Relaxed structures from a DFT study of an adlayer of (CH3)3CN on Al-terminated Al3Ta(110)

They can include metastable forms and reference structures, such as a clean host or a free molecule. Learned potentials proposed many of the starting structures, and made any amorphous part.

A slab (Al88C28H63N7Ta24), relaxed in rev-vdW-DF2 with the first 64 atoms held:
210
Lattice="13.8361 0 0 -3.2695 13.4442 0 0 0 27.5" pbc="T T F"
Al 2.39 0.84 6
Al 9.308 0.84 6
Al 0.252 2.521 6
Al 7.17 2.521 6
Al 5.032 4.201 6
Al 11.95 4.201 6
Al 2.893 5.882 6
Al 9.811 5.882 6
Al 0.755 7.562 6
Al 7.673 7.562 6
Al -1.383 9.243 6
Al 5.535 9.243 6
Al 3.397 10.923 6
Al 10.315 10.923 6
Al 1.259 12.604 6
Al 8.177 12.604 6
Al 0 0 7.36
Ta 6.918 0 7.36
Al 4.78 1.681 7.36
Ta 11.698 1.681 7.36
Ta 2.642 3.361 7.36
Al 9.56 3.361 7.36
Al 0.503 5.042 7.36
Ta 7.421 5.042 7.36
Ta -1.635 6.722 7.36
Al 5.283 6.722 7.36
Ta 3.145 8.403 7.36
Al 10.063 8.403 7.36
Al 1.007 10.083 7.36
Ta 7.925 10.083 7.36
Ta -1.131 11.764 7.36
Al 5.787 11.764 7.36
Al 2.39 0.84 8.72
Al 9.308 0.84 8.72
Al 0.252 2.521 8.72
Al 7.17 2.521 8.72
Al 5.032 4.201 8.72
Al 11.95 4.201 8.72
Al 2.893 5.882 8.72
Al 9.811 5.882 8.72
Al 0.755 7.562 8.72
Al 7.673 7.562 8.72
Al -1.383 9.243 8.72
Al 5.535 9.243 8.72
Al 3.397 10.923 8.72
Al 10.315 10.923 8.72
Al 1.259 12.604 8.72
Al 8.177 12.604 8.72
Ta 0 0 10.079
Al 6.918 0 10.079
Ta 4.78 1.681 10.079
Al 11.698 1.681 10.079
Al 2.642 3.361 10.079
Ta 9.56 3.361 10.079
Ta 0.503 5.042 10.079
Al 7.421 5.042 10.079
Al -1.635 6.722 10.079
Ta 5.283 6.722 10.079
Al 3.145 8.403 10.079
Ta 10.063 8.403 10.079
Ta 1.007 10.083 10.079
Al 7.925 10.083 10.079
Al -1.131 11.764 10.079
Ta 5.787 11.764 10.079
Al -1.382 9.233 11.347
Al 9.309 0.84 11.431
Al 0.253 2.521 11.445
Al 7.163 2.52 11.412
Al 5.023 4.187 11.438
Al 11.943 4.194 11.442
Al 2.888 5.869 11.435
Al 9.804 5.87 11.44
Al 7.666 7.547 11.436
Al 0.763 7.558 11.424
Al 5.537 9.229 11.417
Al 3.397 10.914 11.36
Al 10.304 10.921 11.376
Al 1.233 12.596 11.424
Al 8.173 12.616 11.408
Al 2.381 0.838 11.51
Ta 3.646 13.425 12.733
Ta 7.396 5.013 12.834
Ta 12.184 6.725 12.836
Ta 3.146 8.395 12.822
Ta 7.908 10.07 12.842
Ta -1.134 11.758 12.835
Al 0.007 0.01 12.936
Al 4.741 1.621 12.886
Ta 11.682 1.654 12.857
Ta 2.629 3.347 12.857
Al 0.49 5.048 12.944
Al 5.27 6.699 12.931
Al 1.018 10.088 12.909
Al 5.772 11.753 12.902
Al 9.542 3.342 12.95
Al 10.03 8.374 12.958
Al -1.416 9.252 13.908
Al 7.175 2.378 14.023
Al 3.411 10.938 13.95
Al 10.333 10.9 13.972
Al 8.216 12.507 14.01
Al 9.21 0.824 14.066
Al 0.151 2.582 14.09
Al 4.935 4.21 14.087
Al 11.956 4.174 14.105
Al 2.906 5.887 14.087
Al 9.721 5.915 14.09
Al 7.695 7.491 14.079
Al 0.694 7.623 14.05
Al 5.464 9.26 14.053
Al 1.398 12.548 14.074
Al 2.379 0.753 14.274
N 10.831 0.54 14.935
N 1.734 2.332 15.038
N 11.316 5.691 15.019
N 2.308 7.441 14.999
N 7.054 8.981 15.003
N 6.409 3.693 15.068
N -0.15 12.692 15.119
H 0.192 10.059 15.689
H 8.85 3.878 16.027
H -0.062 5.972 16.011
H 3.723 9.806 16.024
H 1.954 9.944 16.021
H 13.233 0.731 16.085
H 4.176 2.532 16.146
H 3.131 4.617 16.081
H 1.363 4.798 16.063
H 4.755 7.438 16.09
H -1.344 8.102 16.06
H 11.729 2.804 16.246
H 10.712 8.053 16.165
H 9.473 9.573 16.189
H -1.491 10.357 16.199
H 8.501 11.052 16.203
C 11.098 0.741 16.388
C 2.062 2.782 16.427
H 8.068 5.41 16.424
C 11.672 6.124 16.409
C 2.662 7.926 16.382
C -0.435 10.552 16.443
H 5.817 10.821 16.443
H 9.987 2.577 16.533
C 6.752 3.729 16.517
C 7.337 9.256 16.453
C 2.8 9.443 16.496
C -0.204 12.061 16.495
H 7.637 1.739 16.642
C 2.196 4.285 16.55
C 11.643 7.64 16.581
H 9.314 12.603 16.586
C 12.493 0.242 16.734
H 3.359 1.088 16.73
C 8.116 4.349 16.694
H -0.802 4.489 16.656
C -0.792 5.584 16.732
C 8.611 10.066 16.662
H 1.989 11.96 16.659
H -2.275 12.642 16.739
C 3.393 2.17 16.828
C 10.984 2.2 16.785
H 5.737 5.577 16.843
C 3.957 7.272 16.832
H 8.439 7.43 16.82
H 5.885 1.735 16.887
H 9.042 0.258 16.961
H 3.809 6.197 16.951
H 6.893 12.327 16.98
C 6.801 2.299 17.092
H 6.68 7.264 17.064
H 0.605 7.973 17.127
C 6.16 10 17.091
H 0.013 2.866 17.171
C 7.537 7.933 17.199
C 1.126 12.314 17.243
C 6.802 13.391 17.202
C 5.782 4.592 17.315
H 5.321 9.319 17.252
H 0.801 1.313 17.446
C 0.967 2.385 17.426
H 4.774 4.173 17.359
H 10.606 4.489 17.384
H 9.741 6.048 17.421
C 1.58 7.551 17.404
H -0.229 10.1 17.426
C -1.367 12.572 17.355
C 10.723 5.57 17.474
H 1.482 6.47 17.497
H 1.293 13.376 17.451
H 2.232 4.574 17.612
H 11.708 7.917 17.646
H 2.837 9.747 17.554
H 8.453 4.254 17.736
H -0.475 5.853 17.75
H 8.822 10.194 17.737
H 2.112 0.091 17.822
H 12.739 0.454 17.785
H 4.289 7.663 17.807
H 11.148 2.326 17.867
H 3.672 2.422 17.864
H 6.436 10.422 18.071
H 6.965 2.327 18.182
H 1.127 11.78 18.207
H -1.571 11.858 18.17
H 10.231 0.09 18.283
H 6.141 4.725 18.349
H 7.676 8.104 18.28
H 1.249 2.71 18.441
H 1.853 7.95 18.395
H 11.14 5.786 18.471

A slab (Al88C28H63N7Ta24), relaxed in rev-vdW-DF2 with the first 64 atoms held:
210
Lattice="13.8361 0 0 -3.2695 13.4442 0 0 0 27.5" pbc="T T F"
Al 2.39 0.84 6
Al 9.308 0.84 6
Al 0.252 2.521 6
Al 7.17 2.521 6
Al 5.032 4.201 6
Al 11.95 4.201 6
Al 2.893 5.882 6
Al 9.811 5.882 6
Al 0.755 7.562 6
Al 7.673 7.562 6
Al -1.383 9.243 6
Al 5.535 9.243 6
Al 3.397 10.923 6
Al 10.315 10.923 6
Al 1.259 12.604 6
Al 8.177 12.604 6
Al 0 0 7.36
Ta 6.918 0 7.36
Al 4.78 1.681 7.36
Ta 11.698 1.681 7.36
Ta 2.642 3.361 7.36
Al 9.56 3.361 7.36
Al 0.503 5.042 7.36
Ta 7.421 5.042 7.36
Ta -1.635 6.722 7.36
Al 5.283 6.722 7.36
Ta 3.145 8.403 7.36
Al 10.063 8.403 7.36
Al 1.007 10.083 7.36
Ta 7.925 10.083 7.36
Ta -1.131 11.764 7.36
Al 5.787 11.764 7.36
Al 2.39 0.84 8.72
Al 9.308 0.84 8.72
Al 0.252 2.521 8.72
Al 7.17 2.521 8.72
Al 5.032 4.201 8.72
Al 11.95 4.201 8.72
Al 2.893 5.882 8.72
Al 9.811 5.882 8.72
Al 0.755 7.562 8.72
Al 7.673 7.562 8.72
Al -1.383 9.243 8.72
Al 5.535 9.243 8.72
Al 3.397 10.923 8.72
Al 10.315 10.923 8.72
Al 1.259 12.604 8.72
Al 8.177 12.604 8.72
Ta 0 0 10.079
Al 6.918 0 10.079
Ta 4.78 1.681 10.079
Al 11.698 1.681 10.079
Al 2.642 3.361 10.079
Ta 9.56 3.361 10.079
Ta 0.503 5.042 10.079
Al 7.421 5.042 10.079
Al -1.635 6.722 10.079
Ta 5.283 6.722 10.079
Al 3.145 8.403 10.079
Ta 10.063 8.403 10.079
Ta 1.007 10.083 10.079
Al 7.925 10.083 10.079
Al -1.131 11.764 10.079
Ta 5.787 11.764 10.079
Al 9.311 0.842 11.427
Al 7.163 2.522 11.405
Al 5.023 4.189 11.437
Al 11.944 4.194 11.446
Al 2.886 5.872 11.436
Al 9.804 5.87 11.44
Al 7.667 7.548 11.438
Al 0.762 7.558 11.424
Al -1.382 9.233 11.352
Al 5.539 9.23 11.417
Al 3.397 10.914 11.358
Al 10.303 10.923 11.375
Al 1.229 12.598 11.418
Al 8.175 12.616 11.412
Al 2.375 0.836 11.513
Al 0.25 2.522 11.454
Ta 3.643 13.428 12.732
Ta 2.635 3.356 12.836
Ta 7.393 5.011 12.841
Ta 12.186 6.724 12.837
Ta 3.148 8.398 12.817
Ta 7.911 10.074 12.84
Ta -1.127 11.762 12.847
Al 0.013 0.022 12.939
Al 4.739 1.628 12.889
Ta 11.683 1.659 12.858
Al 9.545 3.345 12.945
Al 5.271 6.705 12.935
Al 1.022 10.085 12.905
Al 5.773 11.754 12.901
Al 0.494 5.04 12.953
Al 10.033 8.377 12.957
Al -1.412 9.258 13.916
Al 3.414 10.935 13.949
Al 7.184 2.379 14.005
Al 0.689 7.627 14.049
Al 10.336 10.904 13.969
Al 1.406 12.537 14.044
Al 8.222 12.514 14.015
Al 9.208 0.824 14.053
Al 0.163 2.567 14.142
Al 4.921 4.219 14.08
Al 11.958 4.171 14.112
Al 2.915 5.904 14.095
Al 9.717 5.915 14.087
Al 7.695 7.498 14.084
Al 5.469 9.261 14.054
Al 2.373 0.823 14.29
N 10.823 0.546 14.931
N 6.442 3.737 15.004
N 11.306 5.688 15.021
N 2.3 7.457 15
N 7.055 8.987 15.013
N -0.223 12.639 14.954
N 1.612 2.215 15.268
H 0.243 10.068 15.819
H 1.302 4.762 15.982
H -0.081 6.017 16.026
H 3.761 9.804 16.03
H 2 9.993 15.973
H 8.847 3.946 16.055
H 3.048 4.481 16.055
H 4.725 7.431 16.129
H -1.384 8.111 16.05
H 10.672 8.05 16.143
H 13.205 0.808 16.172
H 11.625 2.841 16.235
H 9.471 9.604 16.197
H -1.482 10.254 16.23
H 8.488 11.077 16.21
C 11.053 0.76 16.387
H 8.037 5.465 16.435
C 11.65 6.133 16.411
C 2.64 7.957 16.382
H -2.502 12.138 16.442
C -0.362 12.11 16.357
H 3.96 2.2 16.495
H 9.889 2.563 16.509
C 6.735 3.774 16.464
C 7.337 9.271 16.462
C 2.816 9.473 16.48
C -0.463 10.588 16.477
H 5.797 10.819 16.45
H 7.607 1.779 16.636
C 1.885 2.776 16.631
C 2.093 4.277 16.558
C 11.603 7.649 16.57
H 9.289 12.655 16.58
C 8.085 4.403 16.697
H -0.803 4.52 16.66
C -0.81 5.615 16.741
H 5.7 5.615 16.737
C 8.604 10.092 16.669
C 12.445 0.285 16.767
H 5.844 1.791 16.782
C 10.895 2.217 16.772
H 8.446 7.451 16.836
H 4.48 0.098 16.942
H 1.481 0.248 16.852
H 8.992 0.228 16.901
C 3.912 7.277 16.857
H 1.745 11.867 16.861
C 6.754 2.346 17.039
H 3.738 6.205 16.966
H 6.879 12.33 16.98
C -1.664 12.617 16.971
H 6.687 7.282 17.088
H 0.57 8.051 17.092
C 6.153 10.005 17.1
C 0.903 12.514 17.148
C 3.154 2.193 17.244
H -0.239 2.8 17.216
H 4.713 4.196 17.158
C 5.717 4.626 17.203
C 7.544 7.953 17.215
C 6.752 13.395 17.181
H 5.325 9.312 17.269
H 10.591 4.495 17.398
H 9.721 6.051 17.43
C 1.534 7.619 17.391
C 10.704 5.577 17.48
H 1.419 6.541 17.497
H 2.832 9.791 17.535
H -0.261 10.281 17.517
H 3.003 1.175 17.604
C 0.737 2.537 17.637
H 2.135 4.707 17.57
H 11.659 7.938 17.633
H 8.814 10.223 17.744
H 12.645 0.457 17.836
H 8.386 4.303 17.75
H -0.504 5.885 17.761
H 4.237 7.66 17.839
H 11.043 2.355 17.855
H 0.689 1.498 17.976
H -1.74 12.354 18.039
H 6.853 2.369 18.137
H 3.478 2.794 18.108
H 6.428 10.435 18.076
H 0.75 12.4 18.235
H 10.141 0.115 18.264
H 5.991 4.749 18.264
H 7.686 8.133 18.294
H 1.796 8.028 18.38
H 0.902 3.163 18.528
H 11.124 5.801 18.474

A slab (Al88C28H63N7Ta24), relaxed in rev-vdW-DF2 with the first 64 atoms held:
210
Lattice="13.8361 0 0 -3.2695 13.4442 0 0 0 27.5" pbc="T T F"
Al 2.39 0.84 6
Al 9.308 0.84 6
Al 0.252 2.521 6
Al 7.17 2.521 6
Al 5.032 4.201 6
Al 11.95 4.201 6
Al 2.893 5.882 6
Al 9.811 5.882 6
Al 0.755 7.562 6
Al 7.673 7.562 6
Al -1.383 9.243 6
Al 5.535 9.243 6
Al 3.397 10.923 6
Al 10.315 10.923 6
Al 1.259 12.604 6
Al 8.177 12.604 6
Al 0 0 7.36
Ta 6.918 0 7.36
Al 4.78 1.681 7.36
Ta 11.698 1.681 7.36
Ta 2.642 3.361 7.36
Al 9.56 3.361 7.36
Al 0.503 5.042 7.36
Ta 7.421 5.042 7.36
Ta -1.635 6.722 7.36
Al 5.283 6.722 7.36
Ta 3.145 8.403 7.36
Al 10.063 8.403 7.36
Al 1.007 10.083 7.36
Ta 7.925 10.083 7.36
Ta -1.131 11.764 7.36
Al 5.787 11.764 7.36
Al 2.39 0.84 8.72
Al 9.308 0.84 8.72
Al 0.252 2.521 8.72
Al 7.17 2.521 8.72
Al 5.032 4.201 8.72
Al 11.95 4.201 8.72
Al 2.893 5.882 8.72
Al 9.811 5.882 8.72
Al 0.755 7.562 8.72
Al 7.673 7.562 8.72
Al -1.383 9.243 8.72
Al 5.535 9.243 8.72
Al 3.397 10.923 8.72
Al 10.315 10.923 8.72
Al 1.259 12.604 8.72
Al 8.177 12.604 8.72
Ta 0 0 10.079
Al 6.918 0 10.079
Ta 4.78 1.681 10.079
Al 11.698 1.681 10.079
Al 2.642 3.361 10.079
Ta 9.56 3.361 10.079
Ta 0.503 5.042 10.079
Al 7.421 5.042 10.079
Al -1.635 6.722 10.079
Ta 5.283 6.722 10.079
Al 3.145 8.403 10.079
Ta 10.063 8.403 10.079
Ta 1.007 10.083 10.079
Al 7.925 10.083 10.079
Al -1.131 11.764 10.079
Ta 5.787 11.764 10.079
Al -1.382 9.235 11.345
Al 9.307 0.842 11.429
Al 0.252 2.522 11.435
Al 7.16 2.521 11.418
Al 5.023 4.187 11.449
Al 11.942 4.196 11.436
Al 2.89 5.869 11.441
Al 9.804 5.872 11.44
Al 0.765 7.559 11.421
Al 7.666 7.55 11.437
Al 5.537 9.23 11.42
Al 3.397 10.914 11.363
Al 10.302 10.924 11.372
Al 1.232 12.596 11.424
Al 8.17 12.617 11.423
Al 2.379 0.838 11.503
Ta 3.643 13.428 12.733
Ta 7.399 5.02 12.821
Ta 12.186 6.731 12.833
Ta 3.148 8.392 12.829
Ta 7.905 10.076 12.84
Ta -1.138 11.76 12.835
Al 13.83 0.008 12.938
Al 4.741 1.625 12.883
Ta 11.674 1.661 12.851
Ta 2.627 3.346 12.861
Al 0.49 5.051 12.939
Al 5.273 6.696 12.941
Al 10.029 8.381 12.949
Al 1.019 10.089 12.909
Al 5.772 11.757 12.899
Al 9.534 3.347 12.955
Al -1.416 9.257 13.904
Al 7.152 2.384 14.046
Al 0.695 7.619 14.045
Al 3.414 10.94 13.955
Al 10.325 10.906 13.966
Al 9.197 0.825 14.063
Al 0.142 2.58 14.061
Al 4.939 4.202 14.123
Al 11.963 4.187 14.091
Al 2.906 5.877 14.099
Al 9.728 5.926 14.091
Al 7.703 7.49 14.08
Al 5.469 9.267 14.058
Al 1.4 12.55 14.075
Al 8.204 12.52 14.051
Al 2.379 0.749 14.246
N 10.777 0.521 14.996
N 1.741 2.346 14.978
N 11.338 5.714 14.999
N 2.306 7.438 14.998
N 7.09 9.012 14.971
N -0.162 12.685 15.1
N 6.331 3.601 15.169
H 0.197 10.057 15.702
H 4.734 7.446 16.042
H 9.534 9.063 16.034
H 1.981 9.953 15.991
H 4.153 2.584 16.146
H 8.803 3.409 16.14
H 1.327 4.761 16.058
H -0.08 5.819 16.071
H -1.1 8.005 16.089
H 10.968 8.153 16.072
H 3.745 9.793 16.09
H 9.055 10.769 16.113
H 12.324 2.454 16.243
H 10.617 2.914 16.197
H 3.09 4.615 16.2
H -1.497 10.339 16.189
H 6.447 11.238 16.219
H 8.249 5.083 16.296
C 2.029 2.744 16.388
C 11.679 6.138 16.399
C 2.657 7.92 16.382
C 7.436 9.327 16.396
C -0.446 10.552 16.442
H 9.673 13.362 16.358
C 10.967 0.799 16.453
C 2.793 9.437 16.51
C -0.23 12.064 16.481
H 6.962 1.452 16.59
C 6.705 3.638 16.605
C 2.131 4.244 16.584
C 11.81 7.647 16.556
C 8.886 9.779 16.554
H 3.393 1.089 16.677
C 11.343 2.252 16.686
C 8.148 4.075 16.72
H -0.94 4.4 16.721
H 1.958 11.953 16.673
H -2.321 12.56 16.7
C 3.369 2.171 16.795
C -0.849 5.491 16.781
C 3.969 7.299 16.822
H 8.914 1.292 16.925
H 5.963 5.628 16.919
H 8.028 7.296 16.898
C 6.492 10.4 16.932
H 0.503 1.299 17.019
H 3.855 6.227 17
H 5.972 12.994 16.986
C 8.798 13.351 17.027
H 5.476 10.002 17.063
H 8.449 12.318 17.131
C 9.657 0.54 17.209
H 6.313 7.635 17.205
H 0.616 7.973 17.169
C 1.092 12.324 17.242
C 6.58 2.24 17.257
C 0.907 2.264 17.327
H 0.086 2.987 17.342
H 9.674 6.215 17.251
C 7.316 8.058 17.253
C -1.408 12.578 17.313
H 4.807 4.358 17.407
C 5.865 4.643 17.386
H 10.461 4.617 17.364
C 10.626 5.695 17.413
H 1.467 6.436 17.445
C 1.586 7.518 17.404
H -0.245 10.113 17.432
H 1.268 13.386 17.434
H 5.548 1.986 17.5
H 11.831 7.935 17.62
H 2.773 9.734 17.57
H 9.178 9.817 17.616
H 2.02 0.138 17.706
H 2.081 4.485 17.659
H 3.6 2.42 17.843
H 11.38 2.487 17.762
H 8.477 4.081 17.769
H -0.534 5.76 17.8
H 4.321 7.757 17.76
H 6.827 10.785 17.908
H 12.39 0.253 18.022
H 7.158 2.209 18.194
H 1.077 11.804 18.214
H -1.574 11.912 18.176
H 9.813 0.617 18.298
H 7.55 8.275 18.308
H 1.275 2.178 18.363
H 6.216 4.719 18.429
H 10.971 5.942 18.43
H 1.886 7.862 18.407

A slab (Al88C28H63N7Ta24), relaxed in rev-vdW-DF2 with the first 64 atoms held:
210
Lattice="13.8361 0 0 -3.2695 13.4442 0 0 0 27.5" pbc="T T F"
Al 2.39 0.84 6
Al 9.308 0.84 6
Al 0.252 2.521 6
Al 7.17 2.521 6
Al 5.032 4.201 6
Al 11.95 4.201 6
Al 2.893 5.882 6
Al 9.811 5.882 6
Al 0.755 7.562 6
Al 7.673 7.562 6
Al -1.383 9.243 6
Al 5.535 9.243 6
Al 3.397 10.923 6
Al 10.315 10.923 6
Al 1.259 12.604 6
Al 8.177 12.604 6
Al 0 0 7.36
Ta 6.918 0 7.36
Al 4.78 1.681 7.36
Ta 11.698 1.681 7.36
Ta 2.642 3.361 7.36
Al 9.56 3.361 7.36
Al 0.503 5.042 7.36
Ta 7.421 5.042 7.36
Ta -1.635 6.722 7.36
Al 5.283 6.722 7.36
Ta 3.145 8.403 7.36
Al 10.063 8.403 7.36
Al 1.007 10.083 7.36
Ta 7.925 10.083 7.36
Ta -1.131 11.764 7.36
Al 5.787 11.764 7.36
Al 2.39 0.84 8.72
Al 9.308 0.84 8.72
Al 0.252 2.521 8.72
Al 7.17 2.521 8.72
Al 5.032 4.201 8.72
Al 11.95 4.201 8.72
Al 2.893 5.882 8.72
Al 9.811 5.882 8.72
Al 0.755 7.562 8.72
Al 7.673 7.562 8.72
Al -1.383 9.243 8.72
Al 5.535 9.243 8.72
Al 3.397 10.923 8.72
Al 10.315 10.923 8.72
Al 1.259 12.604 8.72
Al 8.177 12.604 8.72
Ta 0 0 10.079
Al 6.918 0 10.079
Ta 4.78 1.681 10.079
Al 11.698 1.681 10.079
Al 2.642 3.361 10.079
Ta 9.56 3.361 10.079
Ta 0.503 5.042 10.079
Al 7.421 5.042 10.079
Al -1.635 6.722 10.079
Ta 5.283 6.722 10.079
Al 3.145 8.403 10.079
Ta 10.063 8.403 10.079
Ta 1.007 10.083 10.079
Al 7.925 10.083 10.079
Al -1.131 11.764 10.079
Ta 5.787 11.764 10.079
Al 2.377 0.846 11.417
Al 9.302 0.838 11.413
Al 0.237 2.516 11.449
Al 7.151 2.519 11.449
Al 11.936 4.194 11.43
Al 2.888 5.87 11.427
Al 9.81 5.873 11.437
Al 0.751 7.552 11.44
Al 7.673 7.559 11.439
Al -1.386 9.235 11.432
Al 5.543 9.227 11.422
Al 3.398 10.902 11.373
Al 10.311 10.915 11.437
Al 1.239 12.602 11.361
Al 8.168 12.598 11.429
Al 5.019 4.189 11.458
Ta 7.407 5.041 12.715
Ta 3.628 13.427 12.735
Ta 2.631 3.346 12.847
Ta 12.193 6.692 12.848
Ta 3.152 8.382 12.844
Ta -1.129 11.762 12.819
Al 4.79 1.69 12.914
Ta 11.651 1.653 12.866
Al 9.481 3.333 12.95
Al 0.487 5.018 12.935
Al 5.279 6.672 12.936
Al 1.007 10.072 12.942
Ta 7.908 10.077 12.858
Al 5.753 11.742 12.892
Al 10.549 13.428 12.921
Al 10.059 8.39 12.958
Al 1.302 12.6 13.949
Al 2.438 0.774 14.036
Al 9.117 0.834 14.019
Al 5.456 9.265 14.05
Al 3.374 10.963 13.975
Al 0.174 2.518 14.109
Al 11.953 4.114 14.054
Al 2.922 5.814 14.068
Al 9.691 5.889 14.077
Al 7.697 7.473 14.084
Al 0.704 7.59 14.08
Al -1.319 9.197 14.07
Al 10.311 10.941 14.107
Al 8.199 12.513 14.057
Al 7.075 2.493 14.215
Al 5.049 4.187 14.236
N 10.703 0.508 14.93
N 1.767 2.211 15.025
N 11.305 5.606 14.954
N 2.324 7.354 14.981
N 7.038 8.964 14.995
N -1.891 10.697 15.021
N 6.012 3.307 15.552
H 0.564 10.723 15.884
H 4.797 7.45 16.032
H 3.508 9.73 16.047
H 0.277 12.466 16.013
H -2.274 13.168 15.957
H 9.508 2.567 16.114
H 1.702 4.587 16.139
H -0.141 5.472 16.105
H -1.232 7.824 16.129
H 3.438 4.183 16.163
H 10.827 7.932 16.213
H 9.391 9.562 16.241
H 12.854 0.836 16.341
H 4.174 1.818 16.289
H 11.25 2.856 16.253
H 8.41 4.038 16.267
H 1.753 9.665 16.318
H 8.433 11.058 16.267
C 10.712 0.791 16.394
C 11.599 5.927 16.381
C 2.678 7.733 16.39
H 5.72 10.78 16.401
C -1.469 11.189 16.375
C 0.026 11.49 16.449
C 2.112 2.507 16.455
C 7.263 9.238 16.455
C 10.418 2.251 16.64
C 2.468 3.97 16.627
C 11.71 7.41 16.614
C 2.711 9.239 16.62
H 5.414 13.393 16.595
H 3.96 6.024 16.67
C 4.023 7.115 16.739
C 8.522 10.055 16.705
C -2.304 12.392 16.735
H 2.987 0.568 16.802
H 7.579 1.547 16.768
H 12.727 4.145 16.799
C -0.955 5.231 16.805
H 7.343 5.34 16.762
C 3.275 1.619 16.894
H 8.371 7.422 16.854
H 10.495 12.064 16.851
C 12.061 0.469 17.003
C 6.457 3.395 16.958
C 7.663 4.323 17.015
H 6.608 7.235 17.032
H 0.035 2.78 17.058
H 9.547 6.001 17.067
C 6.053 9.959 17.055
H 6.737 12.317 17.071
H 8.899 12.833 17.131
C 6.397 13.354 17.089
H 10.287 4.402 17.223
H 0.642 7.672 17.163
C 7.452 7.913 17.202
H 5.22 9.265 17.184
C 10.474 5.468 17.305
H 1.516 6.133 17.34
C 0.93 2.25 17.399
C 1.62 7.217 17.378
H 0.69 1.193 17.48
H 5.976 1.323 17.48
C 6.847 1.994 17.451
H -0.965 9.374 17.488
H 11.12 9.752 17.471
C -1.709 10.177 17.507
H 0.389 11.495 17.49
H 10.295 2.449 17.716
H 2.531 4.245 17.69
H 5.181 5.01 17.685
H 11.777 7.607 17.692
H 2.87 9.468 17.686
H -1.978 12.819 17.695
H -0.648 5.521 17.822
H 4.336 7.37 17.764
H 8.711 10.159 17.787
H 12.181 0.936 17.994
H 3.52 1.78 17.956
C 5.458 3.987 17.964
H 8.128 4.33 18.015
H 6.288 10.381 18.045
H 9.537 0.209 18.142
H 4.554 3.389 18.08
H 7.548 8.08 18.289
H 1.176 2.617 18.409
H 10.731 5.692 18.354
H 1.902 7.496 18.407
H 7.296 2.033 18.457
H -1.596 10.7 18.47
H 5.95 4.041 18.949
